Relaxed crystal structures

GdOs2 (P63/mmc), relaxed in PBE:
{"group": "P6_3/mmc", "cell": {"a": 5.319, "c": 8.967}, "sites": [["Gd", "4f", "1/3", "2/3", 0.0657], ["Os", "2a", 0, 0, 0], ["Os", "6h", 0.8293, 0.6586, 0.25]]}

GdB2 (P6/mmm), relaxed in PBE:
{"group": "P6/mmm", "cell": {"a": 3.297, "c": 3.947}, "sites": [["Gd", "1a", 0, 0, 0], ["B", "2d", "1/3", "2/3", 0.5]]}

GdB4 (P4/mbm), relaxed in PBE:
{"group": "P4/mbm", "cell": {"a": 7.137, "c": 4.047}, "sites": [["Gd", "4g", 0.3169, 0.8169, 0], ["B", "4e", 0, 0, 0.2033], ["B", "4h", 0.0873, 0.5873, 0.5], ["B", "8j", 0.1758, 0.0386, 0.5]]}

GdCo2B2 (I4/mmm), relaxed in PBE:
{"group": "I4/mmm", "cell": {"a": 3.555, "c": 9.586}, "sites": [["Gd", "2a", 0, 0, 0], ["Co", "4d", 0, 0.5, 0.25], ["B", "4e", 0, 0, 0.3447]]}

GdOsB2 (Pnma), relaxed in PBE:
{"group": "Pnma", "cell": {"a": 5.925, "b": 5.344, "c": 6.417}, "sites": [["Gd", "4c", 0.01, 0.25, 0.6631], ["Os", "4c", 0.1788, 0.25, 0.1834], ["B", "8d", 0.3669, 0.0828, 0.4602]]}

Gd2ReB6 (Pmma), relaxed in PBE:
{"group": "Pmma", "cell": {"a": 6.192, "b": 3.69, "c": 8.689}, "sites": [["Gd", "2a", 0, 0, 0], ["Gd", "2e", 0.25, 0, 0.6311], ["Re", "2e", 0.25, 0, 0.2837], ["B", "2f", 0.25, 0.5, 0.1101], ["B", "2f", 0.25, 0.5, 0.8718], ["B", "4j", 0.0145, 0.5, 0.2212], ["B", "4j", 0.0964, 0.5, 0.4184]]}

Gd2OsB6 (Pmma), relaxed in PBE:
{"group": "Pmma", "cell": {"a": 6.183, "b": 3.689, "c": 8.655}, "sites": [["Gd", "2a", 0, 0, 0], ["Gd", "2e", 0.25, 0, 0.6332], ["Os", "2e", 0.25, 0, 0.2874], ["B", "2f", 0.25, 0.5, 0.1105], ["B", "2f", 0.25, 0.5, 0.8719], ["B", "4j", 0.0151, 0.5, 0.221], ["B", "4j", 0.0973, 0.5, 0.4172]]}

Gd3Re2B10 (P2/m), relaxed in PBE:
{"group": "P2/m", "cell": {"a": 7.719, "b": 3.682, "c": 5.922, "beta": 101.98}, "sites": [["Gd", "1a", 0, 0, 0], ["Gd", "2m", 0.2523, 0, 0.5643], ["Re", "2m", 0.3748, 0, 0.1053], ["B", "2n", 0.2065, 0.5, 0.893], ["B", "2n", 0.2164, 0.5, 0.2109], ["B", "2n", -0.002, 0.5, 0.6605], ["B", "2n", 0.4274, 0.5, 0.865], ["B", "2n", 0.4507, 0.5, 0.353]]}

Gd2FeB6 (Pmma), relaxed in PBE:
{"group": "Pmma", "cell": {"a": 6.134, "b": 3.574, "c": 8.669}, "sites": [["Gd", "2a", 0, 0, 0], ["Gd", "2e", 0.25, 0, 0.6277], ["Fe", "2e", 0.25, 0, 0.2855], ["B", "2f", 0.25, 0.5, 0.121], ["B", "2f", 0.25, 0.5, 0.8636], ["B", "4j", 0.0138, 0.5, 0.2245], ["B", "4j", 0.0998, 0.5, 0.4159]]}

GdMoB3 (P21/m), relaxed in PBE:
{"group": "P2_1/m", "cell": {"a": 5.486, "b": 3.163, "c": 6.892, "beta": 102.49}, "sites": [["Gd", "2e", 0.1726, 0.25, 0.7086], ["Mo", "2e", 0.3126, 0.25, 0.2181], ["B", "2e", 0.5767, 0.25, 0.5267], ["B", "2e", 0.9166, 0.25, 0.0058], ["B", "2e", 0.5873, 0.25, 0.0042]]}

GdWB3 (P21/m), relaxed in PBE:
{"group": "P2_1/m", "cell": {"a": 5.495, "b": 3.162, "c": 6.879, "beta": 102.79}, "sites": [["Gd", "2e", 0.1712, 0.25, 0.7068], ["W", "2e", 0.3136, 0.25, 0.2183], ["B", "2e", 0.5809, 0.25, 0.5265], ["B", "2e", 0.917, 0.25, 0.0069], ["B", "2e", 0.5875, 0.25, 0.0058]]}
